Relaxed crystal structures

Mg2SiO4 (P-3m1), relaxed in r2SCAN:
{"group": "P-3m1", "cell": {"a": 5.939, "c": 4.777}, "sites": [["Mg", "1a", 0, 0, 0], ["Mg", "3f", 0.5, 0, 0.5], ["Si", "2d", "1/3", "2/3", 0.073], ["O", "2d", "1/3", "2/3", 0.735], ["O", "6i", 0.1884, 0.8116, 0.2232]]}

Ca2GeO4 (Cmce), relaxed in r2SCAN:
{"group": "Cmce", "cell": {"a": 11.931, "b": 5.226, "c": 5.226}, "sites": [["Ge", "4a", 0, 0, 0], ["Ca", "8d", 0.3514, 0, 0], ["O", "8f", 0, 0.2105, 0.2895], ["O", "8d", 0.16, 0, 0]]}

Ca2SnO4 (P-62m), relaxed in r2SCAN:
{"group": "P-62m", "cell": {"a": 9.733, "c": 3.251}, "sites": [["Sn", "3f", 0.335, 0, 0], ["Ca", "1a", 0, 0, 0], ["Ca", "2d", "1/3", "2/3", 0.5], ["Ca", "3g", 0.6885, 0, 0.5], ["O", "3g", 0.1758, 0, 0.5], ["O", "3g", 0.4616, 0, 0.5], ["O", "6j", 0.442, 0.2398, 0]]}

Sr2SnO4 (P-62m), relaxed in r2SCAN:
{"group": "P-62m", "cell": {"a": 10.175, "c": 3.363}, "sites": [["Sn", "3f", 0.3358, 0, 0], ["Sr", "1a", 0, 0, 0], ["Sr", "2d", "1/3", "2/3", 0.5], ["Sr", "3g", 0.6911, 0, 0.5], ["O", "3g", 0.1819, 0, 0.5], ["O", "3g", 0.4569, 0, 0.5], ["O", "6j", 0.4388, 0.229, 0]]}

Ca2PbO4 (P-62m), relaxed in r2SCAN:
{"group": "P-62m", "cell": {"a": 9.858, "c": 3.365}, "sites": [["Pb", "3f", 0.3371, 0, 0], ["Ca", "1a", 0, 0, 0], ["Ca", "2d", "1/3", "2/3", 0.5], ["Ca", "3g", 0.6927, 0, 0.5], ["O", "3g", 0.1701, 0, 0.5], ["O", "3g", 0.4698, 0, 0.5], ["O", "6j", 0.4456, 0.2475, 0]]}

PbMg2O4 (Pbam), relaxed in r2SCAN:
{"group": "Pbam", "cell": {"a": 5.215, "b": 10.157, "c": 3.164}, "sites": [["Mg", "4g", 0.0205, 0.2848, 0], ["Pb", "2b", 0, 0, 0.5], ["O", "4g", 0.213, 0.0976, 0], ["O", "4h", 0.2286, 0.8219, 0.5]]}

Ca2SnO4 (Pmc21), relaxed in r2SCAN:
{"group": "Pmc2_1", "cell": {"a": 3.222, "b": 11.475, "c": 9.763}, "sites": [["Ca", "2a", 0, 0.3941, 0.7642], ["Ca", "2b", 0.5, 0.1051, 0.256], ["Ca", "2b", 0.5, 0.6509, 0.5783], ["Ca", "2b", 0.5, 0.1447, 0.5918], ["Sn", "2a", 0, 0.8724, 0.419], ["Sn", "2a", 0, 0.3732, 0.4363], ["O", "2a", 0, 0.9447, 0.2287], ["O", "2a", 0, 0.2023, 0.108], ["O", "2a", 0, 0.5429, 0.4841], ["O", "2a", 0, 0.1989, 0.4173], ["O", "2b", 0.5, 0.5867, 0.8005], ["O", "2b", 0.5, 0.2482, 0.854], ["O", "2b", 0.5, 0.9765, 0.4694], ["O", "2b", 0.5, 0.3531, 0.5864]]}
